Relaxed surfaces of CuGaS2 (I-42d)

Miller indices refer to the conventional cell with roughly a = 5.3 Å, c = 10.5 Å. A slab's termination, or an adsorbate's site, needn't be the most stable one. Unless it was free, the lattice is the bulk crystal's, which may come from another functional.

A (101) slab (6 Cu, 6 Ga and 12 S atoms), relaxed in r2SCAN+rVV10 with the first 8 atoms held:
24
Lattice="5.2983 0 0 -2.6491 5.8682 0 0 0 27.7348" pbc="T T F"
Cu 2.649 3.476 11.798
S 1.328 1.71 12.389
Cu 0 5.812 12.98
S -1.325 4.048 13.568
Ga 0 2.28 14.162
S 3.971 0.514 14.752
Ga 2.649 4.617 15.343
S 1.325 2.849 15.937
S 1.004 4.003 7.38
Cu 2.583 5.313 7.881
Cu 2.361 2.713 8.58
S 1.409 0.629 8.863
Ga 0.097 4.648 9.335
S -1.293 2.927 10.038
Ga -0.005 1.122 10.625
S 1.317 5.235 11.21
Cu 2.643 1.072 16.547
S -1.336 5.172 17.125
Cu 0.069 3.468 17.763
S 4.053 1.652 18.24
Ga 2.659 5.679 18.963
Ga 2.286 2.057 19.532
S 1.271 4.02 19.625
S 1.327 0.453 20.65

A (111) slab (12 Cu, 12 Ga and 24 S atoms), relaxed in r2SCAN+rVV10 with the first 20 atoms held:
48
Lattice="7.4929 0 0 -3.7465 11.1224 0 0 0 24.2836" pbc="T T F"
Cu 1.873 1.834 10.159
Ga 5.62 1.834 10.159
S -1.871 8.627 10.602
S 1.871 8.629 10.598
Cu 0 9.86 11.04
Ga 3.746 9.86 11.04
S -0.002 5.531 11.483
S 3.749 5.532 11.479
Cu -1.873 6.764 11.922
Ga 1.873 6.764 11.922
S 1.871 2.436 12.361
S 5.622 2.435 12.365
Cu 0 3.668 12.804
Ga 3.746 3.668 12.804
S 0.002 10.463 13.243
S 3.744 10.461 13.247
Ga 1.873 0.572 13.686
Cu 5.62 0.572 13.686
S -1.875 7.367 14.125
S 1.875 7.365 14.129
S 1.923 9.783 6.889
S -1.858 9.706 7.078
S 3.656 6.657 7.929
Ga 0.097 10.433 7.859
Cu 3.721 10.541 7.876
S -0.022 6.702 7.959
Cu 1.868 7.97 8.292
Ga -1.972 7.79 8.389
S 1.843 3.592 8.739
S 5.603 3.64 8.816
Ga 0.046 4.823 9.232
Cu 3.657 4.818 9.205
S 0.018 0.611 9.739
S 3.739 0.595 9.729
Ga -0.003 8.596 14.588
Cu 3.729 8.675 14.758
Ga -1.678 5.292 14.867
Cu 1.87 5.307 14.913
S 0.09 4.067 15.143
S 3.822 4.219 15.067
Cu 3.935 2.069 15.744
S 1.943 1.143 15.876
S 5.87 1.103 15.954
Ga 2.078 10.11 16.6
Cu -1.862 10.171 16.601
S 0.094 9.036 16.799
S 3.86 8.928 17.022
Ga 0.18 2.4 17.238
